Relaxed structures from a DFT study of O on Si's site at the stacking fault on (110) in MoSi2 (I4/mmm)

They can include metastable forms and reference structures, such as a clean host or a free molecule. Learned potentials proposed many of the starting structures, and made any amorphous part.

A guest at one site (Mo44OSi87), relaxed in r2SCAN:
132
Lattice="9.035 0 0 4.4965 7.8366 0 -2.2587 0 24.8242" pbc="T T T"
O 0.294 0.169 1.185
Si 5.622 0.647 1.175
Mo 3.43 1.986 1.176
Mo 7.905 1.963 1.177
Si 10.198 3.181 1.174
Si 5.632 3.261 1.175
Si 3.359 4.553 1.175
Si 7.877 4.561 1.175
Mo 5.637 5.879 1.177
Mo 10.125 5.863 1.176
Si 12.296 7.12 1.169
Si 7.836 7.261 1.175
Si 2.256 1.306 3.344
Mo 0.004 0.002 3.44
Si 6.776 1.316 3.439
Si 4.493 2.601 3.433
Si 9.037 2.617 3.432
Mo 2.253 3.939 3.448
Mo 6.767 3.918 3.429
Si 4.514 5.221 3.438
Si 9.032 5.23 3.433
Si 6.767 6.536 3.432
Si 11.261 6.521 3.45
Mo 9.035 7.83 3.448
Si 1.117 0.647 5.676
Si 5.63 0.643 5.696
Mo 3.382 1.959 5.697
Mo 7.903 1.953 5.697
Si 5.652 3.273 5.692
Si 10.174 3.271 5.689
Si 3.36 4.563 5.696
Si 7.882 4.565 5.695
Mo 5.627 5.882 5.697
Mo 10.145 5.875 5.716
Si 7.9 7.196 5.689
Si 12.413 7.188 5.696
Mo 0.001 0 7.968
Mo 4.517 0.001 7.973
Si 2.271 1.312 7.955
Si 6.788 1.311 7.959
Si 4.492 2.605 7.952
Si 9.016 2.607 7.957
Mo 2.249 3.917 7.973
Mo 6.766 3.918 7.967
Si 4.518 5.229 7.959
Si 9.036 5.229 7.96
Si 6.745 6.527 7.957
Si 11.26 6.525 7.961
Si 1.147 0.648 10.211
Si 5.662 0.648 10.212
Mo 3.384 1.96 10.215
Mo 7.901 1.96 10.212
Si 1.104 3.271 10.211
Si 5.62 3.27 10.21
Si 3.393 4.565 10.211
Si 7.911 4.566 10.212
Mo 5.632 5.877 10.212
Mo 10.149 5.878 10.216
Si 3.352 7.189 10.21
Si 7.87 7.189 10.211
Si 3.403 0.648 12.43
Si 7.92 0.648 12.43
Mo 1.123 1.959 12.428
Mo 5.642 1.96 12.428
Si 3.363 3.272 12.43
Si 7.88 3.271 12.429
Si 5.651 4.566 12.429
Si 10.169 4.566 12.43
Mo 3.373 5.878 12.428
Mo 7.889 5.878 12.428
Si 5.611 7.19 12.429
Si 10.128 7.191 12.43
Mo 2.259 0.001 14.672
Mo 6.776 0.001 14.672
Si 0.013 1.312 14.684
Si 4.53 1.312 14.683
Si 2.235 2.607 14.684
Si 6.753 2.607 14.683
Mo 4.507 3.919 14.672
Mo 9.025 3.919 14.672
Si 2.261 5.231 14.683
Si 6.778 5.23 14.683
Si 4.484 6.526 14.683
Si 9.001 6.526 14.683
Si -1.145 0.645 16.949
Si 3.371 0.645 16.949
Mo 1.124 1.959 16.942
Mo 5.642 1.96 16.943
Si 3.394 3.274 16.95
Si 7.912 3.274 16.949
Si 1.102 4.562 16.949
Si 5.619 4.563 16.949
Mo 3.373 5.878 16.943
Mo 7.89 5.877 16.941
Si 5.643 7.193 16.949
Si 10.161 7.193 16.95
Mo 2.258 0.001 19.209
Mo 6.777 0 19.213
Si 0.011 1.314 19.218
Si 4.527 1.313 19.214
Si 2.236 2.603 19.222
Si 6.758 2.604 19.216
Mo 4.507 3.918 19.214
Mo 9.025 3.917 19.209
Si 2.258 5.231 19.214
Si 6.776 5.232 19.213
Si 4.488 6.525 19.216
Si 9.004 6.522 19.212
Si -1.14 0.647 21.497
Si 3.373 0.644 21.477
Mo 1.123 1.958 21.482
Mo 5.643 1.954 21.481
Si 3.391 3.271 21.482
Si 7.912 3.269 21.484
Si 1.104 4.564 21.477
Si 5.625 4.565 21.478
Mo 3.369 5.881 21.481
Mo 7.886 5.874 21.462
Si 5.639 7.194 21.484
Si 10.153 7.188 21.479
Mo 6.779 0.001 23.735
Si 4.517 1.315 23.736
Si 2.235 2.601 23.741
Si 6.778 2.615 23.743
Mo 4.508 3.918 23.749
Mo 9.029 3.939 23.729
Si 2.255 5.221 23.736
Si 6.772 5.229 23.741
Si 4.508 6.536 23.743
Si 9.002 6.52 23.721
Mo 6.776 7.829 23.729
Si -0.003 1.306 23.829

A guest at one site (Mo44OSi87), relaxed in r2SCAN:
132
Lattice="9.035 0 0 4.4965 7.8366 0 -2.2587 0 24.8242" pbc="T T T"
Si 5.638 3.265 1.081
Si 1.112 0.644 1.188
Si 5.654 0.659 1.168
Mo 3.386 1.961 1.176
Mo 7.921 1.952 1.183
Si 10.158 3.275 1.176
Si 3.385 4.576 1.168
Si 7.876 4.561 1.17
Mo 5.636 5.898 1.183
Mo 10.149 5.878 1.163
Si 7.896 7.18 1.176
Si 12.414 7.189 1.17
Mo 4.514 0.004 3.431
Si 2.264 1.311 3.433
Si 6.785 1.318 3.426
Si 4.5 2.606 3.413
Si 9.014 2.603 3.434
Mo 2.25 3.913 3.432
Mo 6.765 3.918 3.43
Si 4.52 5.229 3.426
Si 9.034 5.231 3.429
Si 6.744 6.523 3.434
Si 11.266 6.525 3.432
Mo 4.492 7.834 3.45
Si 1.112 0.644 5.698
Si 5.632 0.647 5.695
Mo 3.384 1.96 5.701
Mo 7.9 1.96 5.705
Si 5.654 3.274 5.693
Si 10.17 3.273 5.697
Si 3.364 4.563 5.695
Si 7.876 4.561 5.689
Mo 5.632 5.876 5.705
Mo 10.148 5.877 5.699
Si 7.9 7.191 5.697
Si 12.418 7.192 5.698
Mo 0 -0.001 7.974
Mo 4.518 -0.001 7.972
Si 2.272 1.311 7.96
Si 6.789 1.311 7.961
Si 4.496 2.607 7.961
Si 9.012 2.607 7.961
Mo 2.248 3.918 7.972
Mo 6.766 3.918 7.974
Si 4.52 5.229 7.961
Si 9.036 5.229 7.96
Si 6.743 6.524 7.961
Si 11.261 6.525 7.961
Si 1.145 0.647 10.215
Si 5.662 0.647 10.215
Mo 3.383 1.959 10.216
Mo 7.901 1.959 10.217
Si 1.104 3.27 10.214
Si 5.622 3.271 10.214
Si 3.393 4.565 10.215
Si 7.91 4.565 10.215
Mo 5.632 5.878 10.217
Mo 10.149 5.877 10.216
Si 3.352 7.189 10.215
Si 7.87 7.189 10.214
Si 3.403 0.648 12.433
Si 7.921 0.648 12.433
Mo 1.124 1.959 12.432
Mo 5.641 1.959 12.43
Si 3.363 3.271 12.433
Si 7.88 3.271 12.433
Si 5.651 4.566 12.433
Si 10.169 4.566 12.433
Mo 3.372 5.877 12.43
Mo 7.889 5.877 12.432
Si 5.61 7.19 12.433
Si 10.128 7.189 12.432
Mo 2.259 0 14.676
Mo 6.776 0 14.673
Si 0.012 1.312 14.687
Si 4.53 1.312 14.686
Si 2.237 2.608 14.687
Si 6.753 2.607 14.687
Mo 4.507 3.919 14.674
Mo 9.025 3.919 14.676
Si 2.261 5.23 14.686
Si 6.777 5.23 14.687
Si 4.484 6.525 14.687
Si 9.002 6.525 14.686
Si -1.146 0.644 16.949
Mo 1.125 1.96 16.947
Mo 5.641 1.96 16.943
Mo 3.373 5.876 16.943
Mo 7.89 5.877 16.948
Si 3.373 0.647 16.953
Si 3.395 3.274 16.955
Si 7.911 3.274 16.951
Si 1.105 4.563 16.953
Si 5.617 4.561 16.959
Si 5.642 7.192 16.951
Si 10.16 7.192 16.95
Mo 2.255 0.004 19.216
Si 0.005 1.311 19.215
Si 4.526 1.318 19.221
Si 2.242 2.606 19.234
Si 6.755 2.603 19.214
Mo 4.506 3.918 19.218
Mo 9.026 3.913 19.216
Si 2.261 5.229 19.221
Si 6.775 5.231 19.219
Si 4.485 6.523 19.214
Si 9.007 6.525 19.215
Mo 11.269 7.834 19.198
Si -1.146 0.644 21.46
Si 3.395 0.659 21.479
Mo 1.128 1.961 21.472
Mo 5.662 1.952 21.465
Si 7.899 3.275 21.472
Si 1.127 4.576 21.48
Si 5.618 4.561 21.478
Mo 3.377 5.898 21.465
Mo 7.89 5.878 21.485
Si 5.638 7.18 21.472
Si 10.155 7.189 21.478
Si 3.38 3.265 21.567
Mo 2.265 0.002 23.736
Si -0.111 1.243 23.736
Si 4.464 1.384 23.736
O 1.42 2.13 23.736
Si 6.746 2.606 23.736
Mo 4.554 3.945 23.736
Mo 9.029 3.922 23.736
Si 2.288 5.141 23.736
Si 6.757 5.221 23.736
Si 4.483 6.513 23.736
Si 9.001 6.52 23.736
Mo 11.249 7.823 23.736
